Relaxed structures from a DFT study of Ir on Si's site in SiGe (F-43m)

They can include metastable forms and reference structures, such as a clean host or a free molecule. Learned potentials proposed many of the starting structures, and made any amorphous part.

A periodic cell (Ge128IrSi127, charge +1), relaxed in DD-r2SCAN (7.7% exact exchange):
256
Lattice="-11.0769 11.0769 11.0769 11.0769 -11.0769 11.0769 11.0769 11.0769 -11.0769" pbc="T T T"
Si 9.69 9.694 -9.691
Ge 8.305 8.311 -8.307
Ge 11.074 11.078 -8.306
Si 9.686 6.93 -6.918
Ge 8.306 5.54 -5.537
Ge 13.851 5.537 -5.539
Ge 5.537 8.308 -5.538
Ge 11.075 8.311 -5.537
Ge 8.304 11.077 -5.536
Si 4.151 4.155 -4.151
Si 15.228 4.151 -4.153
Si 6.92 6.925 -4.152
Si 12.454 6.921 -4.156
Si 9.69 9.696 -4.152
Si 6.92 12.468 -4.152
Si 9.686 4.158 -4.147
Ge 2.768 2.768 -2.769
Ge 8.305 2.77 -2.766
Ge 13.845 2.768 -2.766
Ge 5.538 5.539 -2.769
Ge 11.075 5.539 -2.766
Ge 2.774 8.309 -2.768
Ge 8.307 8.308 -2.769
Ge 13.846 8.305 -2.771
Ge 5.537 11.072 -2.768
Si 4.154 1.386 -1.385
Si 9.69 1.385 -1.382
Si 15.231 1.383 -1.383
Si 1.383 4.152 -1.385
Si 6.919 4.155 -1.382
Si 12.46 4.154 -1.383
Si 17.997 4.151 -1.386
Si 4.15 6.922 -1.382
Si 9.69 6.925 -1.383
Si 15.228 6.92 -1.386
Si 6.923 9.695 -1.382
Si 12.459 9.69 -1.386
Si 4.154 12.483 -1.386
Si 1.404 15.232 -1.385
Ge 2.769 0 0
Ge 8.306 0.001 0.002
Ge 13.846 -0.001 0
Ge 19.383 0.001 0
Ge 5.537 2.768 0.001
Ge 11.075 2.77 0
Ge 16.614 2.768 0
Ge 2.768 5.534 0.001
Ge 8.305 5.541 -0.001
Ge 13.845 5.538 0.001
Ge 5.537 8.309 -0.006
Ge 11.077 8.307 0.001
Ge 2.764 11.082 0.005
Ge 8.311 11.077 0.001
Ge 0.004 13.841 0.006
Ge 5.548 13.849 -0.001
Ge 2.77 16.627 -0.001
Ge -0.001 19.388 0.001
Si 4.153 -1.383 1.385
Si 9.689 -1.386 1.384
Si 15.231 -1.386 1.386
Si 1.383 1.385 1.385
Si 6.921 1.385 1.386
Si 12.46 1.384 1.385
Si 17.999 1.385 1.385
Si -1.386 4.152 1.384
Si 4.153 4.152 1.386
Si 9.69 4.155 1.386
Si 15.232 4.155 1.383
Si 1.384 6.917 1.385
Si 6.92 6.925 1.39
Si 12.461 6.923 1.384
Si 4.155 9.69 1.406
Si 9.693 9.692 1.385
Ir 1.385 12.461 1.384
Si 6.927 12.462 1.384
Si -1.387 15.232 1.407
Si 4.154 15.233 1.364
Si 1.383 18.006 1.385
Ge 2.767 -2.765 2.77
Ge 8.303 -2.771 2.771
Ge 13.844 -2.769 2.769
Ge 5.536 0.001 2.77
Ge 11.074 -0.001 2.769
Ge 16.614 0.001 2.768
Ge -2.771 2.769 2.769
Ge 2.769 2.769 2.771
Ge 8.307 2.769 2.769
Ge 13.846 2.771 2.769
Ge -0.001 5.535 2.769
Ge 5.539 5.535 2.77
Ge 11.076 5.538 2.768
Ge -2.769 8.309 2.775
Ge 2.77 8.296 2.771
Ge 8.31 8.306 2.77
Ge 0.006 11.083 2.763
Ge 5.549 11.075 2.771
Ge 2.763 13.841 2.764
Ge -0.003 16.627 2.772
Ge 5.536 16.614 2.776
Si 4.15 -4.152 4.152
Si 15.227 -4.151 4.156
Si 1.382 -1.382 4.156
Si 6.919 -1.385 4.153
Si 12.46 -1.385 4.153
Si 17.996 -1.382 4.155
Si -1.388 1.387 4.156
Si 4.154 1.384 4.157
Si 9.69 1.384 4.153
Si 15.23 1.386 4.152
Si -4.153 4.155 4.152
Si 1.384 4.152 4.155
Si 6.924 4.151 4.156
Si 12.461 4.154 4.152
Si -1.384 6.922 4.152
Si 4.158 6.916 4.159
Si 9.693 6.92 4.155
Si 1.404 9.69 4.155
Si 6.928 9.687 4.158
Si 4.154 12.44 4.155
Si -1.387 12.482 4.156
Si 1.363 15.232 4.156
Ge 8.307 -5.539 5.539
Ge 13.846 -5.536 5.541
Ge 5.537 -2.769 5.54
Ge 11.075 -2.77 5.536
Ge 2.767 0.001 5.54
Ge 8.305 -0.001 5.537
Ge 13.845 0.001 5.535
Ge -0.001 2.769 5.54
Ge 5.539 2.77 5.542
Ge 11.076 2.769 5.535
Ge 16.615 2.77 5.536
Ge -2.771 5.539 5.539
Ge 2.769 5.535 5.54
Ge 8.307 5.538 5.539
Ge 13.845 5.54 5.536
Ge -5.54 8.307 5.539
Ge -0.007 8.309 5.537
Ge 5.539 8.306 5.54
Ge 11.075 8.305 5.541
Ge -2.769 11.071 5.538
Ge 2.77 11.074 5.549
Ge 8.31 11.075 5.539
Ge -5.542 13.847 5.54
Ge 5.537 13.851 5.537
Ge -0.003 13.848 5.55
Si 6.92 -4.156 6.922
Si 12.455 -4.152 6.925
Si 4.15 -1.386 6.922
Si 9.687 -1.389 6.918
Si 15.227 -1.382 6.922
Si 1.383 1.385 6.924
Si 6.924 1.379 6.926
Si 12.46 1.385 6.918
Si -1.384 4.156 6.922
Si 4.153 4.151 6.926
Si 9.693 4.151 6.923
Si 15.234 4.159 6.917
Si -4.154 6.925 6.922
Si 1.388 6.925 6.922
Si 6.924 6.921 6.925
Si 12.466 6.921 6.925
Si -6.923 9.695 6.921
Si -1.384 9.694 6.925
Si 4.157 9.687 6.929
Si 9.694 9.69 6.925
Si -4.153 12.467 6.922
Si 1.384 12.461 6.928
Si 6.92 12.455 6.921
Ge 5.538 -5.539 8.307
Ge 11.076 -5.542 8.307
Ge 8.306 -2.771 8.307
Ge 0 0.001 8.309
Ge 5.534 -0.001 8.308
Ge 11.074 -0.002 8.298
Ge -2.768 2.771 8.308
Ge 2.767 2.769 8.309
Ge 8.308 2.774 8.31
Ge 13.847 2.772 8.297
Ge -5.539 5.54 8.308
Ge -0.003 5.541 8.306
Ge 5.537 5.538 8.308
Ge 11.071 5.537 8.309
Ge -8.308 8.311 8.307
Ge -2.771 8.308 8.309
Ge 2.768 8.306 8.311
Ge 8.306 8.307 8.308
Ge -5.537 11.076 8.306
Ge -0.001 11.077 8.312
Ge 5.539 11.076 8.31
Ge 8.305 13.846 8.305
Si 9.687 -4.161 9.688
Si 6.916 -1.39 9.688
Si 12.44 -1.386 9.691
Si -1.384 1.386 9.692
Si 4.151 1.384 9.693
Si 9.69 1.364 9.692
Si -4.149 4.159 9.689
Si 1.384 4.156 9.692
Si 6.92 4.151 9.695
Si -6.92 6.93 9.689
Si -1.384 6.926 9.692
Si 4.153 6.921 9.695
Si 9.694 6.924 9.695
Si -9.693 9.694 9.692
Si -4.153 9.695 9.692
Si 1.384 9.691 9.694
Si 6.924 9.691 9.695
Si 9.69 12.46 9.69
Ge 11.075 -8.308 11.076
Ge 8.306 -5.542 11.076
Ge 5.535 -2.771 11.077
Ge 11.074 -2.781 11.075
Ge 2.768 -0.001 11.077
Ge 8.296 -0.002 11.076
Ge -0.001 2.771 11.077
Ge 5.533 2.769 11.078
Ge -2.768 5.54 11.078
Ge 2.767 5.539 11.078
Ge 8.308 5.537 11.072
Ge -5.539 8.311 11.077
Ge -0.001 8.308 11.079
Ge 5.539 8.305 11.076
Si 9.69 -1.386 12.441
Si 6.924 -4.152 12.456
Si 4.151 -1.385 12.461
Si 1.384 1.385 12.462
Si 6.917 1.385 12.462
Si -1.384 4.155 12.462
Si 4.15 4.155 12.463
Si -4.157 6.922 12.457
Si 1.383 6.924 12.462
Si 6.924 6.921 12.468
Ge 5.54 -5.536 13.847
Ge 2.767 -2.769 13.846
Ge 0 -0.002 13.848
Ge 5.534 0 13.846
Ge -2.767 2.769 13.846
Ge 2.768 2.771 13.848
Ge 8.296 2.771 13.849
Ge -0.001 5.539 13.847
Ge 5.534 5.54 13.847
Si 4.154 -4.152 15.229
Si 1.386 -1.387 15.233
Si 6.921 -1.382 15.229
Si -1.384 1.383 15.231
Si 4.151 1.386 15.232
Si -4.154 4.152 15.229
Si 1.382 4.156 15.233
Si 6.916 4.159 15.236
Si -1.387 6.921 15.229
Ge 2.768 0.001 16.616
Ge 0 2.768 16.615
Si 1.384 1.385 18
Si -1.386 4.151 17.998
Ge -0.001 0.001 19.384

A periodic cell (Ge128IrSi127, net moment 1 μB), relaxed in DD-r2SCAN (7.7% exact exchange):
256
Lattice="-11.0769 11.0769 11.0769 11.0769 -11.0769 11.0769 11.0769 11.0769 -11.0769" pbc="T T T"
Ge 11.075 11.074 -8.306
Si 6.924 9.688 -6.922
Si 12.459 9.687 -6.924
Si 9.69 12.461 -6.921
Ge 5.537 8.309 -5.535
Ge 11.075 8.299 -5.542
Ge 8.303 11.075 -5.534
Ge 5.539 13.848 -5.539
Si 4.152 4.157 -4.151
Si 9.692 4.154 -4.151
Si 6.923 6.923 -4.154
Si 12.46 6.919 -4.154
Si 4.15 9.696 -4.151
Si 9.691 9.688 -4.156
Si 15.236 4.154 -4.146
Si 6.916 12.464 -4.148
Ge 2.769 2.77 -2.767
Ge 8.306 2.771 -2.768
Ge 13.847 2.77 -2.766
Ge 5.535 5.545 -2.766
Ge 11.075 5.539 -2.767
Ge 2.765 8.321 -2.761
Ge 8.304 8.309 -2.768
Ge 13.845 8.305 -2.77
Ge 5.526 11.079 -2.757
Ge 11.076 11.075 -2.772
Ge 5.538 16.612 -2.769
Ge 2.77 19.376 -2.765
Si 9.689 1.384 -1.383
Si 15.232 1.385 -1.382
Si 1.386 4.157 -1.382
Si 6.919 4.157 -1.384
Si 12.46 4.154 -1.383
Si 4.149 6.933 -1.381
Si 9.69 6.925 -1.383
Si 15.228 6.922 -1.382
Si 6.92 9.696 -1.381
Si 12.46 9.692 -1.386
Si 4.138 12.478 -1.369
Si 4.147 17.984 -1.378
Si 1.386 20.764 -1.383
Ge 8.304 -0.002 0
Ge 13.846 0 0.001
Ge 19.388 -0.003 0.004
Ge 0.005 2.771 0.005
Ge 5.536 2.77 0
Ge 11.074 2.77 0
Ge 16.617 2.769 0.003
Ge 2.767 5.544 0.002
Ge 8.303 5.543 0
Ge 13.845 5.537 0.001
Ge 5.53 8.322 0.004
Ge 11.077 8.308 0
Ge 2.721 11.12 0.047
Ge 8.309 11.079 0.001
Ge 5.543 13.849 0.004
Ge 2.761 16.591 0.008
Ge 0.001 19.378 0.002
Si 9.69 -1.385 1.384
Si 15.231 -1.385 1.386
Si 1.384 1.383 1.385
Si 6.92 1.384 1.383
Si 12.461 1.386 1.385
Si 18.002 1.384 1.386
Si -1.383 4.157 1.386
Si 4.151 4.157 1.383
Si 9.689 4.156 1.385
Si 15.233 4.156 1.385
Si 1.384 6.932 1.385
Si 6.918 6.93 1.387
Si 12.461 6.923 1.385
Si 4.143 9.715 1.4
Si 9.693 9.693 1.384
Si 6.926 12.461 1.388
Ir 1.384 12.561 1.385
Si 4.152 15.212 1.396
Si 1.384 17.988 1.385
Si -1.384 20.764 1.387
Ge 0.046 11.12 2.722
Ge 13.845 -2.769 2.769
Ge 5.534 -0.003 2.766
Ge 11.075 0 2.769
Ge 16.618 -0.002 2.77
Ge -2.768 2.77 2.77
Ge 2.764 2.771 2.764
Ge 8.304 2.769 2.767
Ge 13.848 2.77 2.769
Ge 0.001 5.544 2.768
Ge 5.536 5.541 2.768
Ge 11.077 5.537 2.768
Ge -2.762 8.321 2.765
Ge 2.772 8.312 2.773
Ge 8.311 8.308 2.77
Ge 5.55 11.078 2.782
Ge 2.829 13.786 2.83
Ge 0.007 16.591 2.762
Ge 5.539 16.61 2.775
Ge -2.766 19.376 2.771
Ge 2.767 19.378 2.768
Si 6.919 -1.387 4.149
Si 4.142 1.382 4.143
Si 6.919 4.154 4.15
Si 1.4 9.715 4.144
Si -1.37 12.478 4.138
Si -1.379 17.984 4.148
Si 9.694 -4.155 4.152
Si 15.229 -4.152 4.156
Si 12.462 -1.384 4.153
Si 9.689 1.385 4.151
Si 15.233 1.384 4.153
Si -4.151 4.157 4.153
Si 1.382 4.157 4.152
Si 12.462 4.154 4.153
Si -1.381 6.933 4.15
Si 4.154 6.925 4.155
Si 9.693 6.922 4.152
Si -4.152 9.696 4.151
Si 6.932 9.69 4.159
Si 4.213 12.453 4.214
Si 1.395 15.212 4.153
Si 4.154 17.997 4.154
Ge 8.313 -5.536 5.541
Ge 13.845 -5.534 5.543
Ge 5.537 -2.771 5.538
Ge 11.076 -2.769 5.535
Ge 2.765 -0.003 5.535
Ge 8.301 -0.001 5.531
Ge 13.845 0.002 5.537
Ge -0.001 2.77 5.537
Ge 5.52 2.771 5.521
Ge 11.075 2.77 5.535
Ge -2.767 5.545 5.536
Ge 2.767 5.541 5.537
Ge 8.305 5.541 5.533
Ge 13.847 5.539 5.537
Ge -5.536 8.309 5.538
Ge 0.003 8.322 5.53
Ge 5.539 8.309 5.54
Ge 11.077 8.305 5.54
Ge -2.758 11.079 5.527
Ge 8.314 11.076 5.545
Ge -5.54 13.848 5.54
Ge 0.003 13.849 5.543
Ge -2.77 16.612 5.538
Ge 2.774 16.61 5.54
Ge 2.781 11.078 5.551
Ge 5.579 13.852 5.58
Si 9.696 -6.923 6.927
Si 6.923 -4.154 6.924
Si 12.459 -4.147 6.928
Si 4.149 -1.387 6.92
Si 9.687 -1.387 6.914
Si 1.383 1.384 6.921
Si 6.896 1.381 6.897
Si 12.458 1.385 6.92
Si -1.384 4.157 6.92
Si 4.149 4.154 6.92
Si 9.685 4.154 6.916
Si 15.23 4.154 6.921
Si -4.155 6.923 6.923
Si 1.386 6.93 6.918
Si 6.922 6.923 6.923
Si 12.462 6.919 6.924
Si -6.923 9.688 6.925
Si -1.382 9.696 6.921
Si 4.158 9.69 6.933
Si 9.696 9.69 6.927
Si -4.148 12.464 6.917
Si 1.387 12.461 6.926
Si 6.949 12.458 6.95
Ge 8.325 -8.306 8.326
Ge 5.54 -5.536 8.313
Ge 11.078 -5.536 8.31
Ge 8.306 -2.768 8.307
Ge 5.531 -0.001 8.302
Ge 11.064 0.001 8.296
Ge -2.769 2.771 8.306
Ge 2.766 2.769 8.305
Ge 8.266 2.775 8.267
Ge 13.842 2.772 8.303
Ge 0 5.543 8.304
Ge 5.532 5.541 8.305
Ge 11.071 5.533 8.307
Ge -2.769 8.309 8.305
Ge 2.769 8.308 8.312
Ge 8.308 8.306 8.308
Ge -5.535 11.075 8.304
Ge 0 11.079 8.309
Ge 5.544 11.076 8.315
Si 9.631 1.376 9.632
Si 9.703 -9.695 9.704
Si 6.926 -6.923 9.697
Si 9.691 -4.152 9.692
Si 6.913 -1.387 9.688
Si 12.445 -1.362 9.702
Si -1.384 1.384 9.69
Si 4.15 1.385 9.69
Si 12.45 4.134 9.694
Si -4.152 4.154 9.692
Si 1.384 4.156 9.689
Si 6.915 4.154 9.686
Si -1.384 6.925 9.691
Si 4.151 6.922 9.694
Si 9.691 6.919 9.692
Si -4.156 9.688 9.692
Si 1.383 9.693 9.694
Si 6.926 9.69 9.697
Si -6.922 12.461 9.69
Ge 11.017 2.708 11.017
Ge 8.309 -5.536 11.079
Ge 5.534 -2.769 11.077
Ge 11.073 -2.765 11.074
Ge 2.768 0 11.076
Ge 8.295 0.001 11.065
Ge -0.001 2.77 11.075
Ge 5.535 2.77 11.075
Ge -2.768 5.539 11.076
Ge 2.768 5.537 11.078
Ge 8.306 5.533 11.072
Ge -5.543 8.299 11.076
Ge 0 8.308 11.077
Ge 5.539 8.305 11.078
Ge -8.307 11.074 11.076
Si 9.701 -1.362 12.446
Si 6.927 -4.147 12.46
Si 4.152 -1.384 12.462
Si 1.384 1.386 12.462
Si 6.919 1.385 12.459
Si 9.694 4.134 12.451
Si -1.384 4.154 12.461
Si 4.152 4.154 12.463
Si -4.155 6.919 12.461
Si 1.384 6.923 12.462
Si 6.923 6.919 12.463
Si -6.925 9.687 12.46
Ge 5.542 -5.534 13.846
Ge 2.768 -2.769 13.846
Ge 0 0 13.847
Ge 5.536 0.002 13.846
Ge -2.767 2.77 13.848
Ge 2.769 2.77 13.849
Ge 8.302 2.772 13.843
Ge 0 5.537 13.846
Ge 5.536 5.539 13.848
Ge -2.771 8.305 13.845
Si 4.155 -4.152 15.23
Si 1.385 -1.385 15.232
Si -1.382 1.385 15.233
Si 4.152 1.384 15.234
Si -4.147 4.154 15.237
Si 1.384 4.156 15.234
Si 6.92 4.154 15.231
Ge 2.769 -0.002 16.619
Ge 0.002 2.769 16.618
Si 1.385 1.384 18.003
Ge 0.003 -0.003 19.389

A periodic cell (Ge128IrSi127, charge -1), relaxed in DD-r2SCAN (7.7% exact exchange):
256
Lattice="-11.0769 11.0769 11.0769 11.0769 -11.0769 11.0769 11.0769 11.0769 -11.0769" pbc="T T T"
Ge 11.075 11.07 -8.306
Si 6.929 9.682 -6.923
Si 12.458 9.678 -6.927
Si 9.689 12.459 -6.92
Ge 5.536 8.31 -5.532
Ge 11.074 8.287 -5.547
Ge 8.301 11.074 -5.532
Ge 5.54 13.849 -5.538
Si 6.924 6.922 -4.155
Si 12.464 6.915 -4.153
Si 9.692 9.682 -4.16
Si 4.154 4.159 -4.149
Si 15.243 4.156 -4.141
Si 4.149 9.698 -4.146
Si 6.912 12.461 -4.143
Ge 2.77 2.772 -2.765
Ge 8.305 2.772 -2.769
Ge 13.849 2.769 -2.766
Ge 11.074 5.538 -2.768
Ge 5.532 5.551 -2.763
Ge 8.301 8.31 -2.767
Ge 13.843 8.304 -2.769
Ge 11.075 11.072 -2.775
Ge 5.537 16.607 -2.768
Ge 2.771 19.364 -2.76
Ge 2.755 8.338 -2.75
Ge 5.515 11.087 -2.746
Si 15.234 1.386 -1.381
Si 1.388 4.161 -1.38
Si 6.918 4.159 -1.385
Si 12.459 4.152 -1.384
Si 4.148 6.945 -1.379
Si 9.689 6.925 -1.384
Si 15.228 6.922 -1.379
Si 1.375 9.747 -1.356
Si 6.915 9.698 -1.38
Si 4.119 12.475 -1.35
Si 9.692 12.459 -1.389
Si 6.921 15.225 -1.38
Si 4.136 17.959 -1.367
Si 1.387 20.755 -1.38
Ge 13.846 0.001 0.001
Ge 19.392 -0.007 0.008
Ge 0.011 2.774 0.012
Ge 5.534 2.772 -0.001
Ge 11.072 2.769 0
Ge 16.62 2.769 0.004
Ge 8.3 5.546 0.001
Ge 13.844 5.535 0.002
Ge 2.766 5.555 0.003
Ge 5.519 8.338 0.014
Ge 11.076 8.308 0
Ge 8.306 11.081 0.001
Ge 5.536 13.849 0.01
Ge 2.751 16.551 0.018
Ge 0.003 19.366 0.004
Ge 2.666 11.185 0.103
Si 9.691 -1.385 1.384
Si 15.231 -1.385 1.385
Si 1.384 1.38 1.385
Si 6.917 1.382 1.382
Si 12.461 1.387 1.385
Si 18.005 1.382 1.388
Si -1.38 4.161 1.389
Si 4.148 4.161 1.381
Si 9.686 4.156 1.383
Si 15.235 4.156 1.386
Si 1.384 6.949 1.385
Si 6.912 6.938 1.383
Si 12.461 6.923 1.385
Si -1.356 9.747 1.376
Si 4.125 9.747 1.393
Si 9.692 9.695 1.383
Si 6.923 12.461 1.391
Ir 1.384 12.702 1.385
Si 4.145 15.183 1.431
Si 1.384 17.969 1.385
Si -1.381 20.755 1.388
Ge 0.103 11.185 2.666
Ge 13.846 -2.769 2.77
Ge 5.53 -0.007 2.762
Ge 11.076 0.001 2.769
Ge 16.621 -0.005 2.771
Ge -2.766 2.772 2.77
Ge 2.757 2.774 2.758
Ge 8.302 2.769 2.766
Ge 13.85 2.769 2.77
Ge 5.533 5.547 2.765
Ge 11.078 5.535 2.768
Ge 0.002 5.555 2.767
Ge -2.75 8.338 2.756
Ge 2.774 8.33 2.775
Ge 8.313 8.307 2.769
Ge 5.552 11.078 2.792
Ge 0.017 16.551 2.752
Ge 5.539 16.605 2.774
Ge -2.761 19.364 2.772
Ge 2.765 19.366 2.766
Ge 2.892 13.712 2.893
Si 6.918 -1.389 4.147
Si 4.129 1.38 4.13
Si 1.38 4.161 4.149
Si 6.913 4.156 4.145
Si -1.38 6.945 4.149
Si 9.694 6.923 4.149
Si -4.147 9.698 4.15
Si 1.393 9.747 4.125
Si -1.351 12.475 4.12
Si 1.43 15.183 4.146
Si -1.368 17.959 4.137
Si 9.697 -4.154 4.152
Si 15.23 -4.152 4.157
Si 12.463 -1.382 4.153
Si 9.688 1.386 4.15
Si 15.235 1.382 4.154
Si -4.15 4.159 4.155
Si 12.463 4.152 4.153
Si 4.15 6.933 4.151
Si 6.936 9.689 4.16
Si 4.156 17.991 4.157
Si 4.278 12.456 4.279
Ge 8.318 -5.535 5.543
Ge 13.844 -5.531 5.546
Ge 5.537 -2.773 5.537
Ge 11.077 -2.769 5.533
Ge 2.761 -0.007 5.531
Ge 8.297 -0.001 5.527
Ge 13.845 0.004 5.54
Ge -0.002 2.772 5.535
Ge 5.499 2.771 5.5
Ge 11.073 2.769 5.536
Ge 2.764 5.547 5.534
Ge 8.303 5.542 5.528
Ge 13.848 5.538 5.538
Ge -2.764 5.551 5.533
Ge -5.533 8.31 5.537
Ge 0.013 8.338 5.519
Ge 5.54 8.31 5.541
Ge 11.079 8.304 5.539
Ge -2.747 11.087 5.516
Ge 8.319 11.076 5.549
Ge -5.539 13.849 5.541
Ge 0.009 13.849 5.537
Ge -2.769 16.607 5.537
Ge 2.773 16.605 5.54
Ge 2.791 11.078 5.553
Ge 5.623 13.856 5.624
Si 9.701 -6.92 6.932
Si 6.924 -4.154 6.925
Si 12.463 -4.139 6.933
Si 4.146 -1.389 6.919
Si 9.686 -1.388 6.91
Si 1.381 1.382 6.918
Si 6.866 1.382 6.867
Si 12.455 1.384 6.923
Si 15.226 4.148 6.924
Si -1.386 4.159 6.919
Si 4.144 4.156 6.914
Si 9.679 4.156 6.91
Si -4.156 6.922 6.925
Si 1.382 6.938 6.913
Si 6.921 6.923 6.922
Si 12.458 6.915 6.922
Si -6.923 9.682 6.93
Si -1.381 9.698 6.916
Si 4.159 9.689 6.937
Si 9.699 9.688 6.928
Si -4.144 12.461 6.913
Si 1.39 12.461 6.923
Si -1.381 15.225 6.922
Si 6.979 12.459 6.98
Ge 8.222 2.779 8.223
Ge 8.346 -8.306 8.347
Ge 5.542 -5.535 8.319
Ge 11.08 -5.53 8.312
Ge 8.305 -2.767 8.306
Ge 5.526 -0.001 8.297
Ge 11.054 0.001 8.294
Ge -2.77 2.772 8.306
Ge 2.765 2.769 8.303
Ge 13.836 2.772 8.31
Ge 0.001 5.546 8.301
Ge 5.527 5.542 8.303
Ge 11.072 5.528 8.307
Ge -2.768 8.31 8.302
Ge 2.768 8.307 8.313
Ge 8.308 8.304 8.309
Ge -5.533 11.074 8.302
Ge 0 11.081 8.307
Ge 5.548 11.076 8.319
Si 9.567 1.379 9.568
Si 9.716 -9.697 9.717
Si 6.932 -6.92 9.702
Si 9.695 -4.144 9.696
Si 1.383 -1.385 9.692
Si 6.909 -1.388 9.687
Si 4.15 1.386 9.689
Si 12.415 4.106 9.701
Si 1.383 4.156 9.687
Si 6.909 4.156 9.679
Si -1.385 6.925 9.69
Si 4.148 6.923 9.694
Si 9.689 6.914 9.69
Si -4.161 9.682 9.692
Si 1.382 9.695 9.693
Si 6.927 9.688 9.7
Si -6.921 12.459 9.69
Si -1.39 12.459 9.692
Ge 10.953 2.635 10.954
Ge 8.312 -5.53 11.081
Ge 5.532 -2.769 11.078
Ge 11.071 -2.747 11.072
Ge 2.768 0.001 11.077
Ge 8.293 0.001 11.054
Ge -0.001 2.769 11.072
Ge 5.535 2.769 11.074
Ge -2.769 5.538 11.074
Ge 2.767 5.536 11.079
Ge 8.306 5.528 11.073
Ge -5.548 8.287 11.075
Ge -0.001 8.308 11.077
Ge 5.538 8.304 11.08
Ge -8.307 11.07 11.075
Ge -2.776 11.072 11.076
Si 9.7 4.106 12.416
Si 6.932 -4.139 12.464
Si 4.153 -1.382 12.464
Si 1.384 1.387 12.462
Si 6.922 1.384 12.455
Si -1.384 4.152 12.46
Si 4.152 4.152 12.463
Si -4.154 6.915 12.465
Si 1.384 6.923 12.462
Si 6.922 6.915 12.459
Si -6.928 9.678 12.459
Ge 5.545 -5.531 13.845
Ge 2.769 -2.769 13.847
Ge 0 0.001 13.847
Ge 5.539 0.004 13.846
Ge -2.767 2.769 13.85
Ge 8.309 2.772 13.837
Ge 0.001 5.535 13.845
Ge 5.537 5.538 13.849
Ge -2.77 8.304 13.844
Ge 2.769 2.769 13.851
Si 4.156 -4.152 15.231
Si 1.385 -1.385 15.232
Si -1.382 1.386 15.235
Si 4.153 1.382 15.236
Si 6.924 4.148 15.226
Si -4.141 4.156 15.244
Si 1.385 4.156 15.236
Ge 2.77 -0.005 16.622
Ge 0.003 2.769 16.621
Si 1.387 1.382 18.006
Ge 0.007 -0.007 19.393
